Relaxed surfaces of W3Ta4Nb2 (I4/mmm)

Miller indices refer to the conventional cell with roughly a = 3.2 Å, c = 29.2 Å. A slab's termination, or an adsorbate's site, needn't be the most stable one. Unless it was free, the lattice is the bulk crystal's, which may come from another functional.

A (110) slab (8 Nb, 16 Ta and 12 W atoms), relaxed in RPBE:
36
Lattice="4.6297 0 0 -2.3149 14.8302 0 0 0 21.8446" pbc="T T F"
W 0 0 7.535
Ta 2.315 1.605 7.534
W 0 3.224 7.546
Ta 2.315 4.792 7.536
Nb 0 6.578 7.483
Nb 2.315 8.252 7.483
Ta 0 10.038 7.536
W 2.315 11.607 7.546
Ta 0 13.225 7.534
Nb 2.315 6.591 9.726
Nb 0 8.239 9.726
W 2.315 0 9.765
Ta 0 1.621 9.764
W 2.315 3.261 9.763
Ta 0 4.873 9.75
Ta 2.315 9.957 9.75
W 0 11.569 9.763
Ta 2.315 13.21 9.764
W 0 0 12.08
Ta 2.315 1.621 12.08
W 0 3.261 12.081
Ta 2.315 4.873 12.095
Nb 0 6.591 12.118
Nb 2.315 8.239 12.118
Ta 0 9.957 12.095
W 2.315 11.569 12.081
Ta 0 13.21 12.08
W 2.315 0 14.31
Ta 0 1.605 14.311
W 2.315 3.224 14.298
Ta 0 4.792 14.308
Ta 2.315 10.038 14.308
W 0 11.607 14.298
Ta 2.315 13.225 14.311
Nb 2.315 6.578 14.362
Nb 0 8.252 14.362

A (110) slab with CO added as an adsorbate (1 C, 16 Nb, 1 O, 32 Ta and 24 W atoms), relaxed in RPBE with the first 36 atoms held:
74
Lattice="9.2594 0 0 -2.3149 14.8302 0 0 0 21.8446" pbc="T T F"
Nb 0 6.578 6.233
Nb 4.63 6.578 6.233
Nb 2.315 8.252 6.233
Nb 6.945 8.252 6.233
W 0 0 6.285
W 4.63 0 6.285
Ta 2.315 1.605 6.284
Ta 6.945 1.605 6.284
W 0 3.224 6.296
W 4.63 3.224 6.296
Ta 2.315 4.792 6.286
Ta 6.945 4.792 6.286
Ta 0 10.038 6.286
Ta 4.63 10.038 6.286
W 2.315 11.607 6.296
W 6.945 11.607 6.296
Ta 0 13.225 6.284
Ta 4.63 13.225 6.284
W 2.315 0 8.515
W 6.945 0 8.515
Ta 0 1.621 8.514
Ta 4.63 1.621 8.514
W 2.315 3.261 8.513
W 6.945 3.261 8.513
Ta 0 4.873 8.5
Ta 4.63 4.873 8.5
Nb 2.315 6.591 8.476
Nb 6.945 6.591 8.476
Nb 0 8.239 8.476
Nb 4.63 8.239 8.476
Ta 2.315 9.957 8.5
Ta 6.945 9.957 8.5
W 0 11.569 8.513
W 4.63 11.569 8.513
Ta 2.315 13.21 8.514
Ta 6.945 13.21 8.514
W 0.001 0.003 10.825
W 4.63 -0.001 10.828
Ta 2.317 1.623 10.829
Ta 6.943 1.618 10.825
W -0.002 3.258 10.819
W 4.628 3.26 10.823
Ta 2.316 4.868 10.822
Ta 6.944 4.87 10.832
W 2.32 11.571 10.816
W 6.949 11.575 10.82
Ta 0.002 13.21 10.825
Ta 4.629 13.212 10.824
Nb -0.01 6.592 10.878
Nb 4.627 6.597 10.897
Nb 2.313 8.231 10.879
Nb 6.944 8.234 10.899
Ta -0.002 9.958 10.855
Ta 4.637 9.96 10.853
W 6.942 3.208 13.044
W 2.319 3.257 13.041
Ta 4.655 4.788 13.049
W 4.655 11.617 13.042
W 2.327 0.005 13.052
W 6.935 0.005 13.056
Ta 0.016 1.601 13.054
Ta 4.623 1.602 13.06
Ta -0.038 4.764 13.058
Nb 6.977 6.518 13.132
Ta 2.331 10.041 13.105
Ta 6.979 10.07 13.065
W -0.023 11.628 13.051
Ta 2.32 13.202 13.055
Ta 6.945 13.25 13.055
Nb 2.299 6.545 13.18
Nb -0.052 8.248 13.165
Nb 4.688 8.291 13.275
C 3.007 8.289 14.402
O 1.69 8.29 14.637

A (110) slab with CO added as an adsorbate (1 C, 16 Nb, 1 O, 32 Ta and 24 W atoms), relaxed in RPBE with the first 36 atoms held:
74
Lattice="9.2594 0 0 -2.3149 14.8302 0 0 0 21.8446" pbc="T T F"
Nb 0 6.578 6.233
Nb 4.63 6.578 6.233
Nb 2.315 8.252 6.233
Nb 6.945 8.252 6.233
W 0 0 6.285
W 4.63 0 6.285
Ta 2.315 1.605 6.284
Ta 6.945 1.605 6.284
W 0 3.224 6.296
W 4.63 3.224 6.296
Ta 2.315 4.792 6.286
Ta 6.945 4.792 6.286
Ta 0 10.038 6.286
Ta 4.63 10.038 6.286
W 2.315 11.607 6.296
W 6.945 11.607 6.296
Ta 0 13.225 6.284
Ta 4.63 13.225 6.284
W 2.315 0 8.515
W 6.945 0 8.515
Ta 0 1.621 8.514
Ta 4.63 1.621 8.514
W 2.315 3.261 8.513
W 6.945 3.261 8.513
Ta 0 4.873 8.5
Ta 4.63 4.873 8.5
Nb 2.315 6.591 8.476
Nb 6.945 6.591 8.476
Nb 0 8.239 8.476
Nb 4.63 8.239 8.476
Ta 2.315 9.957 8.5
Ta 6.945 9.957 8.5
W 0 11.569 8.513
W 4.63 11.569 8.513
Ta 2.315 13.21 8.514
Ta 6.945 13.21 8.514
W 4.633 -0.001 10.816
Ta 2.325 1.605 10.818
Ta 6.936 1.608 10.816
W 0.002 3.212 10.786
W 4.629 3.268 10.824
Ta 4.632 9.937 10.826
Ta 0.004 10.004 10.791
W 2.327 11.586 10.815
W 6.934 11.586 10.814
Ta 0.002 13.217 10.818
Ta 4.628 13.21 10.808
W 6.943 14.825 10.818
Ta 2.308 4.856 10.851
Ta 6.954 4.864 10.865
Nb 4.62 6.588 10.927
Nb 2.308 8.245 10.911
Nb 6.949 8.25 10.905
Nb 0.017 6.608 10.986
W 2.363 3.172 13.042
W 6.886 3.154 13.049
Ta 2.426 10.107 13.044
W -0.004 11.616 13.043
W 4.634 11.644 13.041
Ta 0.004 1.537 13.056
Ta 4.631 1.575 13.059
Ta 0.002 4.531 13.101
Ta 4.623 4.779 13.102
Nb 7.007 6.558 13.148
Nb 4.658 8.249 13.139
Ta 6.867 10.102 13.069
Ta 2.325 13.243 13.064
Ta 6.937 13.241 13.058
W 0.01 14.799 13.061
W 4.617 14.812 13.056
Nb 2.246 6.509 13.204
Nb -0.017 8.686 13.253
C -0.057 6.529 13.781
O 0.779 7.28 14.625

A (110) slab with CO added as an adsorbate (1 C, 16 Nb, 1 O, 32 Ta and 24 W atoms), relaxed in RPBE with the first 36 atoms held:
74
Lattice="9.2594 0 0 -2.3149 14.8302 0 0 0 21.8446" pbc="T T F"
Nb 0 6.578 6.233
Nb 4.63 6.578 6.233
Nb 2.315 8.252 6.233
Nb 6.945 8.252 6.233
W 0 0 6.285
W 4.63 0 6.285
Ta 2.315 1.605 6.284
Ta 6.945 1.605 6.284
W 0 3.224 6.296
W 4.63 3.224 6.296
Ta 2.315 4.792 6.286
Ta 6.945 4.792 6.286
Ta 0 10.038 6.286
Ta 4.63 10.038 6.286
W 2.315 11.607 6.296
W 6.945 11.607 6.296
Ta 0 13.225 6.284
Ta 4.63 13.225 6.284
W 2.315 0 8.515
W 6.945 0 8.515
Ta 0 1.621 8.514
Ta 4.63 1.621 8.514
W 2.315 3.261 8.513
W 6.945 3.261 8.513
Ta 0 4.873 8.5
Ta 4.63 4.873 8.5
Nb 2.315 6.591 8.476
Nb 6.945 6.591 8.476
Nb 0 8.239 8.476
Nb 4.63 8.239 8.476
Ta 2.315 9.957 8.5
Ta 6.945 9.957 8.5
W 0 11.569 8.513
W 4.63 11.569 8.513
Ta 2.315 13.21 8.514
Ta 6.945 13.21 8.514
W 4.628 -0.001 10.83
W 9.255 0.001 10.823
Ta 2.318 1.619 10.827
Ta 6.943 1.62 10.825
W 0.003 3.259 10.824
W 4.63 3.259 10.824
Ta 2.325 4.873 10.837
Ta 6.95 4.867 10.836
Ta 0.007 9.959 10.827
W 6.949 11.573 10.845
Ta -0.004 13.233 10.793
Ta 4.625 13.204 10.825
Nb 0.005 6.578 10.862
Nb 4.641 6.587 10.861
Nb 2.33 8.233 10.891
Nb 6.947 8.246 10.869
Ta 4.631 9.949 10.866
W 2.306 11.568 10.858
W 6.938 0.023 13.047
W 2.321 3.217 13.043
W 6.952 3.215 13.045
Ta 0.016 1.597 13.052
Ta 4.612 1.593 13.064
Ta 0.008 4.773 13.055
Ta 4.633 4.787 13.05
Nb 2.359 6.544 13.109
Nb 6.961 6.55 13.11
Nb 4.705 8.212 13.138
Nb -0.036 8.26 13.126
Ta 2.424 10.005 13.14
Ta 6.926 10.054 13.087
W -0.008 11.647 13.121
W 4.645 11.603 13.069
Ta 2.343 13.224 13.071
Ta 6.9 13.245 13.079
W -0.005 14.763 13.051
C 0.455 10.208 14.376
O 1.122 9.253 14.946
